Relaxed structures: I-4 Ni3P(110) on Fm-3m VN(100)

3 cells of Ni3P(110) on 10 of VN(100), with [1-1-3] along [01-2]; the film is strained by +3.6% and +0.1% in the plane and −1.4% along its normal. The learned potential PET-MAD placed the film on the substrate, for up to three pairs of terminations. DFT then relaxed up to 6 Å on each side of the interface, with the rest of the substrate held and the rest of the film rigid, and the same atoms of each slab alone.

The interface (60 N, 72 Ni, 24 P and 60 V atoms), relaxed in r2SCAN+rVV10:
216
Lattice="2.8987 8.6962 0 -8.6962 2.8987 0 0 0 38.4" pbc="T T F"
N -8.692 2.902 7.648
N -5.793 2.902 7.648
N -2.894 2.902 7.648
N 0.005 2.902 7.648
N -5.793 5.801 7.648
N -2.894 5.801 7.648
N 0.005 5.801 7.648
N -5.793 8.699 7.648
N -2.894 8.699 7.648
N 0.005 8.699 7.648
V -4.348 1.45 7.897
V -1.449 1.45 7.897
V -7.246 4.349 7.897
V -4.348 4.349 7.897
V -1.449 4.349 7.897
V 1.45 4.349 7.897
V -4.348 7.248 7.897
V -1.449 7.248 7.897
V 1.45 7.248 7.897
V -4.348 10.147 7.897
V -5.795 2.895 9.698
V -2.897 2.895 9.698
V 0.002 2.895 9.698
V -5.795 5.794 9.698
V -2.897 5.794 9.698
V 0.002 5.794 9.698
V -5.795 8.693 9.698
V -2.897 8.693 9.698
V 0.002 8.693 9.698
V -5.795 11.591 9.698
N -1.445 1.447 9.809
N -7.243 4.346 9.809
N -4.344 4.346 9.809
N -1.445 4.346 9.809
N -7.243 7.245 9.809
N -4.344 7.245 9.809
N -1.445 7.245 9.809
N 1.453 7.245 9.809
N -4.344 10.143 9.809
N -1.445 10.143 9.809
N 0 0 11.844
V -4.348 1.449 11.844
V -1.449 1.449 11.844
N -5.798 2.899 11.844
N -2.899 2.899 11.844
N 0 2.899 11.844
V -7.247 4.348 11.844
V -4.348 4.348 11.844
V -1.449 4.348 11.844
V 1.449 4.348 11.844
N -5.797 5.797 11.844
N -2.899 5.798 11.844
N 0 5.798 11.844
V -4.348 7.247 11.844
V -1.449 7.247 11.844
V 1.449 7.247 11.844
N -5.798 8.696 11.844
N -2.899 8.696 11.844
N 0 8.696 11.844
V -4.348 10.146 11.844
N -1.562 1.446 13.841
V -5.578 2.939 13.818
V -3.088 2.88 13.809
N -7.121 4.366 13.838
V -2.744 5.753 13.837
V -0.045 5.845 13.816
V -5.757 5.957 13.81
V -0.041 8.489 13.847
V -5.715 8.681 13.832
V -3.085 8.693 13.845
N -4.345 10.248 13.818
V 0.017 0.202 13.892
V 0.005 2.737 13.854
N -1.433 4.272 13.885
N 1.429 4.365 13.901
N -4.311 4.452 13.943
N -4.317 7.216 13.939
N -1.512 7.249 13.911
N 1.506 7.234 13.856
N -1.469 10.026 13.858
V -4.285 10.091 15.848
V -1.349 1.437 15.858
V -4.436 1.497 15.904
N -5.806 2.943 15.886
N -2.884 2.869 15.886
N 0.01 2.947 15.903
V -7.338 4.322 15.86
N -0.008 5.709 15.93
N -5.812 5.758 15.939
V 1.304 7.225 15.935
N -2.877 8.632 15.927
N -5.8 8.73 15.876
N -0.017 8.755 15.891
N -5.812 11.51 15.858
V -1.544 4.378 15.99
N -2.906 5.859 15.964
V -1.339 7.214 16.04
V -7.17 7.273 16.038
V -4.272 4.357 16.07
V -4.42 7.223 16.09
V -3.106 2.924 17.84
V 0.187 8.708 17.837
V 2.851 8.702 17.799
N -4.338 10.168 17.825
N -4.359 1.454 17.942
N -1.492 1.464 17.896
V -0.041 2.704 17.869
V -5.733 3.012 17.891
N -7.249 4.338 17.886
V 0.162 5.803 17.902
V -5.791 5.955 17.897
N 1.497 7.216 17.946
V -5.785 8.597 17.853
V -2.878 8.893 17.863
N -1.495 4.305 18.026
V -2.989 5.707 17.968
N -1.362 7.267 17.997
N -4.267 7.308 18.14
N 1.397 4.307 18.174
N -4.428 4.436 18.233
Ni -1.698 3.75 19.944
Ni -1.069 7.632 19.868
Ni 1 3.892 20.026
Ni -3.845 7.532 20.033
Ni -4.392 4.905 20.253
Ni -5.685 11.364 20.332
Ni -2.311 1.084 20.37
Ni -5.932 2.861 20.41
P -0.213 2.026 20.496
P -2.277 5.875 20.529
Ni -6.217 8.857 20.516
P -4.15 9.732 20.591
P -3.768 2.734 20.859
P -5.712 6.658 20.947
P 0.969 7.619 20.856
Ni -0.144 5.711 21.193
Ni -2.01 9.467 21.203
Ni -6.889 4.788 21.343
Ni -2.711 4.45 22.122
Ni -4.539 8.341 22.246
Ni -0.811 0.69 22.285
Ni -0.514 3.258 22.285
Ni -2.44 7.078 22.307
Ni -4.411 10.996 22.45
Ni -7.038 7.215 22.628
Ni -0.279 8.133 22.599
Ni -5.07 3.329 22.673
Ni -2.958 1.94 22.75
Ni -4.865 5.795 22.761
Ni 1.892 6.838 22.779
Ni -0.577 5.521 23.599
Ni -2.493 9.377 23.605
Ni -7.34 4.556 23.675
P -2.814 5.695 23.938
P -0.869 1.904 23.985
P -4.755 9.557 23.993
P -4.293 2.371 24.493
Ni -2.223 3.607 24.523
P -6.219 6.26 24.481
P 0.529 7.217 24.481
Ni -4.126 7.442 24.561
Ni 2.634 8.45 24.564
Ni -6.47 2.598 24.899
Ni 0.287 3.599 24.884
Ni -4.692 4.574 24.903
Ni -1.646 7.431 24.868
Ni -6.632 8.447 24.895
Ni 0.142 9.402 24.884
Ni -0.851 1.671 26.178
Ni -6.888 4.836 26.249
Ni -2.783 5.536 26.178
Ni -0.125 5.802 26.249
Ni -4.716 9.401 26.178
Ni -2.057 9.667 26.249
Ni -3.453 2.965 26.543
Ni -5.385 6.83 26.543
Ni 1.378 7.796 26.543
P -8.018 2.946 26.612
P -1.255 3.912 26.612
P -3.187 7.777 26.612
P -4.802 4.743 27.114
P -6.735 8.608 27.114
P 0.029 9.574 27.114
Ni -5.986 2.821 27.452
Ni 0.778 3.787 27.452
Ni -1.155 7.652 27.452
Ni -1.712 2.601 28.352
Ni -3.645 6.466 28.352
Ni -5.577 10.331 28.352
Ni -8.263 4.126 28.488
Ni -1.5 5.092 28.488
Ni -3.432 8.957 28.488
Ni -3.912 3.89 28.808
Ni -6.081 5.246 28.755
Ni 0.683 6.213 28.755
Ni -5.845 7.755 28.808
Ni 0.919 8.721 28.808
Ni -1.249 10.078 28.755
Ni -6.204 2.593 29.831
Ni 0.56 3.559 29.831
Ni -1.372 7.424 29.831
P -1.606 3.729 30.328
P -3.539 7.594 30.328
P -5.471 11.459 30.328
Ni -1.175 1.532 30.589
Ni -3.108 5.397 30.589
Ni -5.04 9.262 30.589
P -5.088 4.347 30.672
P 1.676 5.314 30.672
P -0.257 9.179 30.672
Ni -3.494 2.695 30.821
Ni -7.241 4.552 30.814
Ni -0.477 5.518 30.814
Ni -5.426 6.56 30.821
Ni 1.337 7.526 30.821
Ni -2.41 9.383 30.814

The slab of Fm-3m VN(100) alone (60 N and 60 V atoms), relaxed in r2SCAN+rVV10:
120
Lattice="2.8987 8.6962 0 -8.6962 2.8987 0 0 0 24" pbc="T T F"
N -8.692 2.902 6.772
N -5.793 2.902 6.772
N -2.894 2.902 6.772
N 0.005 2.902 6.772
N -5.793 5.801 6.772
N -2.894 5.801 6.772
N 0.005 5.801 6.772
N -5.793 8.699 6.772
N -2.894 8.699 6.772
N 0.005 8.699 6.772
V -4.348 1.45 7.021
V -1.449 1.45 7.021
V -7.246 4.349 7.021
V -4.348 4.349 7.021
V -1.449 4.349 7.021
V 1.45 4.349 7.021
V -4.348 7.248 7.021
V -1.449 7.248 7.021
V 1.45 7.248 7.021
V -4.348 10.147 7.021
V -5.795 2.895 8.822
V -2.897 2.895 8.822
V 0.002 2.895 8.822
V -5.795 5.794 8.822
V -2.897 5.794 8.822
V 0.002 5.794 8.822
V -5.795 8.693 8.822
V -2.897 8.693 8.822
V 0.002 8.693 8.822
V -5.795 11.591 8.822
N -1.445 1.447 8.934
N -7.243 4.346 8.934
N -4.344 4.346 8.934
N -1.445 4.346 8.934
N -7.243 7.245 8.934
N -4.344 7.245 8.934
N -1.445 7.245 8.934
N 1.453 7.245 8.934
N -4.344 10.143 8.934
N -1.445 10.143 8.934
N 0 0 10.968
V -4.348 1.449 10.968
V -1.449 1.449 10.968
N -5.798 2.899 10.968
N -2.899 2.899 10.968
N 0 2.899 10.968
V -7.247 4.348 10.968
V -4.348 4.348 10.968
V -1.449 4.348 10.968
V 1.449 4.348 10.968
N -5.797 5.797 10.968
N -2.899 5.798 10.968
N 0 5.798 10.968
V -4.348 7.247 10.968
V -1.449 7.247 10.968
V 1.449 7.247 10.968
N -5.798 8.696 10.968
N -2.899 8.696 10.968
N 0 8.696 10.968
V -4.348 10.146 10.968
V -5.575 2.929 12.933
V -3.117 2.862 12.934
V -2.697 5.781 12.903
V -0.074 5.839 12.936
V -5.775 5.95 12.93
V -0.024 8.532 12.932
V -5.712 8.655 12.931
V -3.101 8.706 12.904
V 0.014 0.185 12.973
N -1.571 1.433 12.987
V -0.007 2.715 12.973
N -1.445 4.267 13.022
N -7.121 4.361 12.99
N 1.412 4.368 13.014
N -4.307 4.465 13.033
N -4.303 7.202 13.046
N 1.494 7.224 13.013
N -1.496 7.284 13.046
N -1.487 10.023 13.034
N -4.349 10.226 13.023
V -1.318 1.459 15.012
N -5.763 2.924 15.026
N -2.93 2.866 15.024
N 0.03 2.987 15.018
V -7.373 4.332 15.019
N -5.894 5.8 15.036
N -0.117 5.83 15.019
N 2.868 8.605 15.017
N -5.68 8.66 15.018
N 0.103 8.686 15.031
V -1.508 4.305 15.117
V -4.35 4.463 15.111
V 1.419 4.526 15.105
N -2.827 5.819 15.056
V 1.482 7.061 15.101
N -2.975 8.678 15.057
V -1.44 10.017 15.111
V -4.295 10.192 15.118
V -4.359 7.086 15.184
V -1.44 7.413 15.182
V -5.817 2.803 16.927
V -2.881 2.993 16.925
V -0.016 2.966 16.925
V 0.022 5.746 16.934
V -5.704 5.794 16.939
V -5.817 8.735 16.936
V -0.092 8.693 16.935
V -5.769 11.528 16.924
V -2.788 5.727 16.979
V -3.009 8.767 16.98
N -1.437 1.451 17.079
N -7.256 4.343 17.088
N -4.341 1.455 17.2
N -4.354 4.34 17.201
N -7.204 7.226 17.2
N -4.317 7.239 17.216
N -1.476 7.25 17.211
N 1.411 7.262 17.191
N -1.411 4.336 17.29
N -4.387 10.152 17.293

The strained slab of I-4 Ni3P(110) alone (72 Ni and 24 P atoms), relaxed in r2SCAN+rVV10:
96
Lattice="2.8987 8.6962 0 -8.6962 2.8987 0 0 0 24" pbc="T T F"
Ni -6.021 2.678 6.727
Ni -1.963 3.392 6.737
Ni 0.743 3.644 6.726
Ni -3.895 7.257 6.737
Ni -1.19 7.509 6.727
Ni -5.828 11.122 6.737
P -0.378 1.793 6.859
P -2.311 5.658 6.859
P -4.244 9.523 6.859
Ni -2.391 0.832 6.959
Ni -4.323 4.697 6.959
Ni -6.256 8.562 6.959
P -3.915 2.481 7.181
P -5.848 6.346 7.181
P 0.916 7.312 7.181
Ni -7.009 4.525 7.701
Ni -0.245 5.492 7.701
Ni -2.178 9.356 7.701
Ni -0.718 0.592 8.743
Ni -2.65 4.456 8.743
Ni -4.583 8.321 8.743
Ni -0.517 3.121 8.79
Ni -2.45 6.986 8.79
Ni -4.382 10.851 8.79
Ni -5.073 3.24 9.036
Ni -7.005 7.104 9.035
Ni -0.241 8.071 9.036
Ni -2.934 1.925 9.153
Ni -4.866 5.79 9.153
Ni 1.897 6.756 9.153
Ni -7.262 4.487 10.088
Ni -0.498 5.454 10.088
Ni -2.431 9.319 10.088
P -0.799 1.794 10.448
P -2.732 5.659 10.448
P -4.665 9.524 10.448
P -4.234 2.341 10.9
P -6.167 6.206 10.9
P 0.597 7.172 10.9
Ni -2.147 3.505 11.005
Ni -4.079 7.37 11.005
Ni 2.684 8.336 11.005
Ni -6.412 2.548 11.341
Ni 0.352 3.514 11.341
Ni -4.643 4.525 11.316
Ni -1.581 7.379 11.341
Ni -6.575 8.389 11.316
Ni 0.188 9.356 11.316
Ni -0.803 1.604 12.622
Ni -2.736 5.469 12.622
Ni -4.668 9.334 12.622
Ni -6.841 4.769 12.694
Ni -0.077 5.735 12.694
Ni -2.009 9.6 12.694
Ni -3.405 2.897 12.987
Ni -5.338 6.762 12.987
Ni 1.426 7.729 12.987
P -7.971 2.878 13.057
P -1.207 3.845 13.057
P -3.139 7.71 13.057
P -4.755 4.675 13.559
P -6.687 8.54 13.559
P 0.077 9.507 13.559
Ni -5.938 2.753 13.897
Ni 0.826 3.72 13.897
Ni -1.107 7.585 13.897
Ni -1.664 2.533 14.797
Ni -3.597 6.398 14.797
Ni -5.529 10.263 14.797
Ni -8.216 4.059 14.933
Ni -1.452 5.025 14.933
Ni -3.384 8.89 14.933
Ni -6.033 5.179 15.2
Ni 0.731 6.145 15.2
Ni -1.202 10.01 15.2
Ni -3.865 3.822 15.252
Ni -5.797 7.687 15.252
Ni 0.966 8.653 15.252
Ni -6.156 2.525 16.276
Ni 0.608 3.492 16.276
Ni -1.325 7.357 16.276
P -1.559 3.661 16.773
P -3.491 7.526 16.773
P -5.424 11.391 16.773
Ni -1.127 1.465 17.034
Ni -3.06 5.33 17.034
Ni -4.993 9.195 17.034
P -5.04 4.28 17.116
P 1.724 5.246 17.116
P -0.209 9.111 17.116
Ni -3.446 2.627 17.266
Ni -7.193 4.484 17.259
Ni -0.43 5.45 17.259
Ni -5.379 6.492 17.266
Ni 1.385 7.458 17.266
Ni -2.362 9.315 17.259
